Relaxed point defects in ScP2In (P3m1)

Each is one defect in a periodic cell, named by the atoms that it adds and removes. Nearby atoms may have rearranged, and its site needn't be the most stable one. Unless it was free, the lattice is the bulk crystal's, which may come from another functional.

One In vacancy (In17P36Sc18), relaxed in r2SCAN+rVV10:
71
Lattice="-11.8445 0 0 5.9223 -10.2577 0 -17.7668 10.2577 13.2674" pbc="T T T"
Sc -7.975 -6.791 0.085
Sc -5.942 -3.408 0.069
Sc -1.988 -3.409 0.072
Sc -3.965 0.016 0.069
Sc -0.097 -6.865 0.174
Sc -3.952 -6.849 0.157
Sc -9.895 -3.317 0.175
Sc -11.834 0.015 0.161
Sc -7.983 0.052 0.184
P 1.94 -7.975 1.287
P -7.915 -4.528 1.286
P -3.967 -4.536 1.274
P -0.025 -4.543 1.28
P -5.943 -1.125 1.252
P -2.001 -1.131 1.273
P -6.025 -7.913 1.439
P -2.043 -7.969 1.475
P -9.91 -1.082 1.478
P -11.684 2.198 3.588
In -11.823 -4.575 3.733
In -7.848 -4.608 3.738
In -3.903 -4.629 3.729
In -5.884 -1.161 3.706
In -13.729 -1.14 3.728
In -15.717 2.259 3.739
In -9.797 -0.718 4.004
In -8.22 2.004 3.999
P -5.884 -6.078 4.699
P -13.457 1.3 4.697
P -9.844 -5.715 4.969
P -1.938 -5.743 4.976
P -7.801 -2.354 4.991
P -11.79 -2.295 4.977
P -3.909 -2.298 4.954
P -5.807 1.097 4.991
Sc -7.839 -0.033 6.622
Sc -13.767 -3.449 6.69
Sc -9.832 -3.446 6.692
Sc -11.918 -0.119 6.701
Sc -17.724 3.399 6.693
Sc -13.741 3.375 6.689
Sc -9.807 3.543 6.7
Sc -5.938 -3.29 6.767
Sc -15.915 -0.052 6.77
P -9.843 -1.113 7.839
P -19.753 2.243 7.838
P -11.741 2.219 7.823
P -13.863 -1.164 7.914
P -15.734 2.247 7.895
P -21.716 5.749 7.913
P -17.726 5.675 7.93
P -13.761 5.664 7.895
P -17.822 -1.11 8.03
In -9.879 -1.115 10.317
In -19.765 2.278 10.317
In -11.829 2.274 10.298
In -13.816 -1.105 10.382
In -15.792 2.305 10.369
In -21.742 5.684 10.381
In -17.774 5.705 10.393
In -13.839 5.689 10.37
In -17.806 -1.115 10.492
P -21.727 1.149 11.626
P -17.793 1.196 11.624
P -13.789 1.172 11.612
P -23.701 4.522 11.611
P -19.763 4.537 11.608
P -15.809 4.57 11.623
P -25.724 7.976 11.625
P -21.71 7.978 11.601
P -17.757 8.011 11.609
